Relaxed structures: amorphous As42Ge18Te40

A learned potential made each cell by melting and quenching, and DFT then relaxed it at 0 K.

A cell of the glass, with its volume free (As42Ge18Te40), relaxed in r2SCAN+rVV10:
100
Lattice="14.6157 0 0 0 14.6157 0 0 0 14.6157" pbc="T T T"
Te 4.792 4.91 0.104
Ge 1.059 8.557 0.175
As 7.355 4.583 0.554
Ge 11.837 13.946 0.653
As 12.527 3.011 0.778
Te 9.709 10.449 0.817
As 0.635 0.41 0.873
As 9.553 13.037 1.141
Te 5.538 12.837 1.242
Te 13.417 8.694 1.619
Te 2.705 9.365 2
Te 9.349 1.883 2.301
Te 6.553 8.415 2.322
As 13.301 0.153 2.445
As 2.623 0.852 2.371
As 3.113 12.882 2.376
Ge 7.587 6.018 2.533
Te 10.212 6.3 2.523
Ge 0.45 9.896 3.408
Te 14.419 12.58 3.436
Te 2.252 5.428 3.725
Te 11.313 9.742 4.142
Te 5.807 0.475 4.198
Ge 11.202 0.964 4.216
Te 10.465 13.055 4.164
Ge 8.992 3.392 4.373
Ge 4.505 12.787 4.414
Te 1.202 1.534 4.538
Te 12.638 3.746 4.51
Te 6.693 4.597 4.538
Ge 6.2 9.011 4.848
As 10.477 5.314 4.906
Ge 0.078 5.441 5.213
As 14.286 7.873 5.217
As 6.489 11.449 5.189
Ge 12.545 11.882 5.342
As 3.849 8.659 5.45
As 3.749 6.187 5.768
As 11.947 7.968 5.983
As 4.926 1.785 6.249
Te 8.305 8.182 6.228
Te 9.541 1.827 6.411
Te 2.771 12.699 6.376
Ge 2.717 0.682 6.459
Te 13.24 0.415 6.602
Ge 12.048 2.83 7.143
As 0.965 8.515 7.195
As 0.743 4.613 7.407
As 5.461 11.565 7.482
Te 9.728 12.588 7.612
As 2.266 6.493 7.749
Te 4.397 9.173 7.975
Te 6.046 0.315 8.124
Te 12.161 9.537 8.093
Te 5.042 4.289 8.541
Te 13.195 5.656 8.484
As 7.388 7.257 8.544
Ge 11.776 14.002 8.497
Te 9.158 5.268 8.742
Te 1.722 1.09 8.827
Ge 7.377 2.916 8.991
As 14.102 8.092 9.095
As 7.307 10.793 9.076
As 8.878 8.868 9.808
As 8.288 12.93 9.838
Ge 4.068 0.492 9.859
As 10.667 0.914 10.067
Te 13.175 12.47 10.093
Te 12.765 2.421 10.599
As 3.537 12.835 10.639
Te 1.321 4.087 10.825
As 5.719 10.136 10.838
Ge 3.917 4.32 10.88
Te 10.621 6.706 10.862
As 3.773 6.753 11.325
Ge 4.77 2.118 11.63
Te 7.323 2.332 11.643
As 11.467 13.717 11.673
As 1.342 6.517 11.848
As 9.593 12.069 11.776
As 5.611 12.376 11.915
As 7.667 9.081 11.985
As 6.87 6.72 12.063
Te 12.435 8.637 12.31
As 2.122 13.765 12.397
Te 1.429 9.927 12.538
As 10.004 4.808 12.649
As 13.558 0.988 12.715
As 4.889 7.22 13.473
Te 8.341 13.656 13.469
Te 3.745 0.871 13.68
As 11.374 1.335 13.878
Te 12.279 5.218 13.918
As 8.509 6.362 13.901
As 4.757 11.201 13.929
Te 13.373 12.296 13.909
As 2.39 11.888 14.04
As 0.121 2.556 14.315
Ge 12.026 10.129 14.349
Te 1.372 5.985 14.395

A cell of the glass, with its volume free (As42Ge18Te40), relaxed in r2SCAN+rVV10:
100
Lattice="14.5368 0 0 0 14.5368 0 0 0 14.5368" pbc="T T T"
Te 2.011 0.038 0.05
As 4.484 11.612 0.057
As 9.46 6.999 0.28
As 8.632 2.591 0.383
Te 12.225 0.315 0.747
As 7.184 6.093 0.731
As 10.297 11.64 0.724
As 13.823 3.488 1.035
As 6.615 10.785 1.023
Te 13.64 6.083 1.1
Te 3.14 9.625 1.176
As 5.799 0.398 1.363
As 3.793 13.454 1.648
Te 4.862 2.822 1.69
Ge 9.892 1.04 1.854
As 10.377 5.29 1.896
As 9.811 9.59 2.086
As 8.078 4.25 2.164
Te 12.395 9.313 2.193
As 1.425 2.884 2.25
Te 3.398 6.212 2.268
Te 0.348 12.697 2.454
Te 7.137 7.58 2.917
Te 8.542 13.628 2.905
As 13.277 0.145 3.184
As 1.766 4.866 3.686
Te 10.588 2.43 3.945
Ge 5.485 5.862 4.03
As 14.457 2.151 4.055
As 5.535 2.712 4.341
Te 11.262 12.76 4.308
Ge 9.645 10.575 4.411
Ge 12.683 8.17 4.499
Te 0.665 8.785 4.746
Ge 0.493 11.374 4.724
Te 12.533 5.58 4.872
Te 5.044 0.187 4.992
As 1.548 0.601 5.047
Te 7.117 10.765 4.991
Te 3.145 11.55 5.107
As 3.464 3.71 5.407
Ge 10.617 0.48 5.668
Te 4.66 7.572 6.024
Te 7.665 4.681 6.207
Te 11.088 9.344 6.29
As 13.242 12.086 6.277
Ge 9.08 7.196 6.547
Te 0.186 5.762 6.61
Ge 14.311 14.267 6.58
Te 8.361 0.11 6.837
As 2.237 2.123 6.887
Ge 6.972 8.88 6.873
Te 12.428 1.445 7.256
Ge 4.23 5.254 7.276
As 4.363 0.942 7.463
Ge 3.459 11.189 7.669
As 6.371 4.795 8.439
As 2.24 9.183 8.43
As 10.359 4.338 8.537
Te 13.417 7.453 8.513
As 14.443 9.953 8.456
Te 5.854 10.586 8.615
Ge 3.154 13.469 8.627
As 9.288 6.55 9.02
Te 0.674 14.085 9.008
Te 2.372 5.325 9.051
Ge 9.289 14.158 9.205
As 6.847 2.521 9.345
Te 10.728 11.994 9.259
Te 12.491 4.32 10.094
Te 6.42 6.818 10.243
As 10.694 1.284 10.334
Te 6.899 13.932 10.282
As 9.091 3.224 10.398
Te 10.931 8.167 10.377
Ge 3.794 6.886 10.73
As 3.117 9.279 10.723
Te 3.405 2.22 10.918
Ge 13.653 9.985 10.885
Te 3.52 12.608 11.099
As 5.793 3.147 11.496
Ge 11.369 12.274 11.815
Ge 11.685 6.092 11.872
As 1.039 8.735 11.914
As 0.719 5.29 12.093
Te 13.922 12.434 12.088
As 7.238 1.229 12.225
As 8.248 10.917 12.28
Ge 3.626 0.231 12.563
Te 10.168 14.517 12.606
As 9.559 5.393 12.888
Te 0.029 2.994 13.112
Te 3.098 5.862 13.066
As 10.512 10.335 13.094
As 13.703 6.928 13.166
Te 6.809 9.079 13.518
As 5.823 14.312 13.564
Te 1.018 10.316 14.023
As 10.741 3.82 14.425
As 8.101 12.388 14.365

A cell of the glass, with its volume free (As42Ge18Te40), relaxed in r2SCAN+rVV10:
100
Lattice="14.5464 0 0 0 14.5464 0 0 0 14.5464" pbc="T T T"
Te 3.066 7.693 0.304
Te 10.467 11.552 0.445
Ge 6.43 2.847 0.689
As 10.352 4.337 0.722
Te 6.794 5.76 0.665
Te 13.744 9.602 1.02
Ge 3.17 1.48 1.139
Ge 14.113 0.958 1.186
Te 6.884 9.604 1.744
As 0.37 3.232 1.886
Te 5.308 0.18 2.008
Te 3.513 11.552 1.982
Ge 9.764 7.73 2.132
As 11.041 5.711 2.638
Te 9.082 0.851 2.836
As 7.445 7.244 2.784
As 2.502 9.258 2.847
Te 13.293 13.556 2.87
As 6.819 2.122 3.059
Te 1.694 5.956 3.053
As 2.131 2.155 3.263
As 3.62 4.15 3.457
Te 10.709 9.567 3.589
Te 13.082 3.303 3.737
Ge 1.473 13.348 3.9
As 4.504 8.367 4.138
As 5.928 10.394 4.06
Te 13.124 7.495 4.618
Te 9.522 5.043 4.676
Te 0.841 10.776 4.698
Te 8.658 13.504 4.784
Ge 12.63 14.225 5.356
As 0.793 6.171 5.521
As 0.241 3.75 5.659
Te 4.248 13.018 5.692
Te 7.738 9.404 5.807
As 11.139 1.626 5.87
As 3.49 4.314 5.964
Ge 11.539 5.986 6.081
Te 11.718 11.89 6.129
Te 0.551 0.088 6.234
Te 5.967 5.275 6.175
Ge 2.895 10.817 6.309
As 3.686 8.54 6.481
Te 3.738 1.936 6.846
As 9.513 0.111 6.992
Ge 12.987 4.279 7.221
As 7.6 1.633 7.612
Ge 5.8 9.27 7.614
Te 14.435 9.276 7.881
As 12.42 2.021 7.976
Te 10.487 7.382 7.999
As 8.836 3.724 8.121
Ge 0.489 12.863 8.206
As 13.038 11.427 8.351
As 4.182 13.154 8.358
As 2.392 11.433 8.609
Te 7.913 12.449 8.637
Ge 5.537 5.312 8.727
Te 14.436 5.628 8.876
Ge 12.82 7.672 9.096
As 5.626 11.31 9.203
Ge 10.551 2.604 9.465
Te 3.375 4.024 9.514
As 5.557 7.661 9.555
Ge 7.771 0.356 9.771
As 11.495 13.652 9.793
As 7.422 4.405 10.075
Te 0.874 14.431 10.198
As 2.04 7.642 10.622
Te 7.833 6.965 10.657
As 9.953 0.706 10.884
As 10.848 11.539 11.005
Te 11.193 4.397 11.206
As 3.525 9.533 11.34
As 6.241 1.504 11.471
As 13.213 14.103 11.546
As 3.337 5.76 11.641
Te 12.465 8.344 11.562
Te 0.54 2.917 11.73
As 13.155 11.615 11.909
Te 4.518 14.112 12.033
As 0.262 7.358 12.324
Te 7.481 10.968 12.402
As 2.056 11.059 12.605
As 9.487 12.629 12.779
Ge 12.776 3.2 12.888
As 1.652 4.735 13.198
As 4.883 8.796 13.344
Te 8.028 1.683 13.433
As 8.968 5.71 13.714
As 5.952 12.677 13.68
Ge 1.066 9.151 13.81
Ge 4.099 11.035 14.033
Te 3.916 3.493 14.131
Te 9.741 8.169 14.112
Te 11.895 1.134 14.334
As 12.998 11.91 14.412
Te 12.692 5.258 14.493
Te 1.561 14.359 14.456

A cell of the glass, with its volume free (As42Ge18Te40), relaxed in r2SCAN+rVV10:
100
Lattice="14.5415 0 0 0 14.5415 0 0 0 14.5415" pbc="T T T"
Ge 5.087 5.388 0.376
Te 7.595 6.315 0.486
Te 3.264 13.88 0.477
As 14.168 0.617 0.586
As 11.011 11.305 0.633
Ge 0.346 9.692 0.742
As 2.683 2.822 0.756
As 0.899 4.665 0.908
Te 11.6 5.916 1.094
Ge 12.172 3.431 1.598
Te 14.3 11.856 2.1
Ge 8.248 13.005 2.19
As 1.135 7.891 2.295
As 5.327 1.274 2.356
As 14.449 3.094 2.56
As 10.661 12.618 2.715
Te 10.246 2.163 2.849
Te 4.312 5.237 2.888
Te 6.748 11.092 3.065
Te 6.366 3.483 3.403
Te 9.725 8.574 3.416
As 7.241 0.254 3.578
Ge 11.587 6.524 3.704
As 13.661 8.142 3.738
Te 2.77 9.362 3.756
Ge 13.166 10.53 4.028
Te 2.148 13.864 3.959
As 2.837 1.87 4.08
As 10.733 10.853 4.427
As 5.808 13.039 4.64
Te 12.194 1.445 4.76
As 14.094 4.17 4.783
Te 1.639 5.816 4.963
Te 8.909 5.26 5.478
As 1.049 2.405 5.761
Te 6.214 8.037 5.816
As 9.374 14.24 5.767
As 14.51 7.595 5.981
Ge 8.877 7.894 6.006
As 1.646 9.39 6.143
As 4.168 1.654 6.237
Te 14.323 11.263 6.241
Ge 2.696 14.212 6.522
As 7.35 13.073 6.645
Ge 11.175 2.585 6.895
Te 8.625 1.898 6.984
As 8.308 10.88 7.085
As 0.398 0.366 7.202
As 11.855 4.981 7.245
Te 11.228 13.063 7.238
As 2.658 3.325 7.382
Te 3.79 12.132 7.717
As 6.226 9.697 7.823
Te 7.966 4.993 8.143
Te 3.199 7.283 8.417
Te 11.957 0.814 8.676
Ge 5.921 13.371 8.715
Te 13.943 4.856 8.916
Te 1.386 1.787 9.141
Ge 10.385 5.135 9.205
Te 5.373 1.253 9.505
As 7.733 8.637 9.534
Te 14.479 9.172 9.489
Ge 8.671 10.913 9.548
Te 4.423 5.355 9.933
As 10.834 7.477 9.89
Te 0.152 12.944 10.016
Ge 13.253 6.993 10.339
As 2.328 8.791 10.436
Te 11.052 10.945 10.606
Te 8.725 0.013 10.704
As 7.136 12.458 10.708
Te 11.105 3.4 11.076
As 2.563 13.048 11.079
Te 2.047 4.618 11.242
Te 7.275 4.374 11.418
As 3.58 0.827 11.477
Te 6.078 8.758 11.576
As 13.215 14.522 11.581
Ge 10.903 13.334 11.67
Ge 1.761 7.046 12.172
Te 10.145 7.264 12.428
Ge 7.548 6.803 12.463
As 13.884 6.781 12.784
As 9.401 4.113 13.037
As 5.105 14.245 13.133
Ge 1.587 12.778 13.309
As 14.424 3.675 13.383
As 1.315 1.638 13.602
As 4.412 3.426 13.584
Te 12.952 9.114 13.606
As 13.709 13.227 13.626
Te 2.338 10.328 13.735
As 12.533 2.21 14.033
Te 3.614 7.398 14.059
As 10.57 13.543 14.134
As 8.125 13.045 14.264
Te 8.568 1.97 14.432
Ge 5.936 1.678 14.483
Te 8.583 10.445 14.488

A cell of the glass, with its volume free (As42Ge18Te40), relaxed in r2SCAN+rVV10:
100
Lattice="14.392 0 0 0 14.392 0 0 0 14.392" pbc="T T T"
As 9.75 4.932 0.13
Ge 10.272 7.551 0.109
As 7.426 13.284 0.186
As 10.434 1.081 0.442
Te 6.677 8.231 0.44
Te 2.547 8.25 0.588
As 2.853 0.971 0.657
As 10.585 10.514 0.656
As 0.653 14.236 0.828
As 12.632 11.918 1.017
Te 13.66 2.086 1.078
Te 6.264 4.692 1.446
Te 6.628 1.95 1.698
As 2.476 4.662 1.914
As 0.902 6.59 1.9
As 14.062 10.14 1.941
Ge 8.331 12.883 2.418
Ge 11.813 4.598 2.488
As 9.11 10.517 2.649
As 10.105 0.163 2.759
Ge 0.855 3.11 2.884
Te 10.906 7.2 2.878
Ge 11.772 12.806 3.115
Ge 7.308 6.289 3.57
Te 4.708 7.104 3.589
Ge 12.446 9.271 3.61
Te 0.954 11.621 3.695
As 5.023 10.887 3.771
Te 6.18 13.282 3.928
Te 9.975 3.561 4.224
As 3.134 5.091 4.276
Te 2.083 1.43 4.412
Te 13.667 4.492 4.442
As 10.776 10.953 4.408
Te 13.713 13.796 4.538
Te 4.569 2.911 4.606
Te 1.962 8.29 4.935
As 6.771 9.525 4.96
Ge 11.947 2.049 5.291
As 3.757 11.692 5.736
Te 7.807 1.353 5.844
Te 6.905 4.821 5.803
Te 13.643 8.316 5.752
As 7.883 11.415 6.144
Te 9.353 7.936 6.15
Te 10.135 0 6.399
As 11.323 6.237 6.687
Ge 5.39 8.502 6.823
As 3.157 9.62 6.917
Ge 5.755 12.209 7.13
As 4.99 6.049 7.197
Te 0.947 5.423 7.314
As 9.809 4.336 7.425
Te 0.17 11.033 7.588
Te 6.001 0.371 7.733
As 12.14 12.159 7.664
Te 1.707 13.388 7.694
Ge 8.625 9.802 7.871
Te 11.888 2.793 8.053
Te 3.786 2.815 8.927
Ge 13.371 4.823 8.917
As 11.97 6.836 9.045
As 6.437 9.171 9.005
As 2.477 6.775 9.051
Te 10.814 10.388 9.215
As 6.383 5.819 9.29
As 9.666 5.975 9.268
As 5.218 11.282 9.355
Te 0.261 0.636 9.468
Te 8.01 2.376 9.789
Ge 12.698 13.276 9.828
Ge 2.441 4.629 10.264
As 5.772 3.68 10.427
Te 7.304 12.541 10.39
Te 0.988 8.179 10.731
Te 10.586 0.144 10.782
As 5.121 7.199 10.95
Te 0.063 3.992 11.149
As 9.138 4.38 11.105
Te 13.473 11.42 11.548
Te 9.061 8.463 11.588
As 1.435 12.685 11.689
Te 4.216 0.224 11.789
Ge 7.911 10.781 12.21
Te 3.848 10.035 12.437
Te 3.762 5.25 12.491
Te 11.051 3.549 12.628
Ge 7.072 7.038 12.555
As 0.308 0.225 12.729
As 2.285 1.758 12.728
Ge 1.624 6.895 12.983
As 7.644 4.727 13.235
As 11.247 13.724 13.222
Te 12.806 7.918 13.577
Ge 9.399 12.152 13.634
As 2.247 11.694 13.798
As 6.02 10.548 13.871
As 8.116 1.174 14.035
As 4.08 13.375 14.135
As 14.145 5.774 14.197

A cell of the glass, with its volume free (As42Ge18Te40), relaxed in r2SCAN+rVV10:
100
Lattice="14.6157 0 0 0 14.6157 0 0 0 14.6157" pbc="T T T"
As 14.225 6.95 0.055
As 14.021 9.445 0.259
Te 2.014 3.447 0.358
As 1.883 9.863 0.664
Te 6.592 9.526 0.837
As 12.118 3.28 0.926
Ge 8.08 7.354 0.87
Te 4.971 5.834 1.079
Te 0.94 14.345 1.103
As 8.155 3.695 1.345
Ge 4.416 3.308 1.391
Te 10.628 7.011 1.445
Ge 7.85 11.765 1.497
As 12.431 12.887 1.554
Ge 11.1 10.742 1.705
As 10.388 14.362 1.654
As 7.199 5.713 2.473
Ge 10.343 3.454 2.626
Te 6.235 13.484 2.728
Te 12.439 9.047 3.234
Te 1.123 7.381 3.296
As 9.401 11.434 3.428
Te 3.087 11.33 3.518
As 3.437 0.773 3.586
Te 10.968 1.228 3.833
As 4.345 3.044 3.86
As 1.132 1.561 3.964
Te 8.003 9.326 4.194
As 0.307 13.876 4.345
As 13.739 11.014 4.362
Te 6.795 2.352 4.523
Ge 1.213 9.729 4.477
Te 10.623 5.183 4.567
As 3.129 6.273 4.558
As 7.948 13.582 4.605
As 4.192 8.32 5.509
As 2.116 12.705 5.583
Te 14.442 4.315 5.824
Te 3.916 14.527 6.01
As 7.003 4.457 6.109
As 1.167 2.076 6.378
Te 9.53 8.78 6.444
Te 6.8 12.01 6.399
Ge 9.419 3.959 6.568
As 2.12 5.252 6.626
Te 13.243 7.533 6.648
As 2.29 9.38 6.636
Te 14.036 0.113 6.683
Te 12.936 10.713 6.931
Te 11.039 12.88 6.928
Te 10.124 1.549 7.291
Ge 1.111 7.362 7.343
Ge 9.091 11.145 7.514
Te 4.823 7.026 7.708
Te 5.813 3.13 8.051
Te 7.106 14.137 8.341
Te 10.009 5.656 8.486
As 6.305 8.981 8.773
Te 3.485 11.684 8.844
Ge 12.601 7.413 9.367
Te 13.864 1.554 9.739
Te 11.739 9.894 9.723
As 13.263 4.147 9.799
Ge 10.165 1.922 9.904
Te 0.79 7.898 9.917
As 7.109 6.961 10.016
Ge 5.29 13.171 9.959
Te 3.159 4.532 10.139
Te 8.521 10.936 10.114
As 7.046 3.911 10.21
As 4.615 9.814 10.357
As 10.894 4.214 10.474
As 11.828 0.256 10.714
Te 4.1 0.782 10.715
Te 7.8 1.429 10.979
As 6.249 11.416 11.418
Ge 1.363 5.844 11.51
Te 9.145 7.755 11.51
As 5.147 4.304 11.863
As 14.065 4.43 12.138
As 5.682 6.718 12.085
Te 0.075 12.228 12.347
As 14.382 9.596 12.417
As 10.652 11.76 12.496
As 12.689 6.412 12.721
As 2.208 9.228 12.877
As 12.572 0.774 13.079
Ge 4.015 0.478 13.31
Ge 7.82 6.38 13.262
As 8.885 4.193 13.611
As 1.673 1.241 13.683
As 1.927 6.92 13.65
Ge 12.412 13.005 13.714
Te 4.232 12.521 13.797
Te 10.9 9.561 13.904
Te 8.735 13.018 13.878
Ge 11.102 5.145 14.231
As 10.655 1.511 14.456
Ge 1.744 12.196 14.494
Te 5.929 1.721 14.586
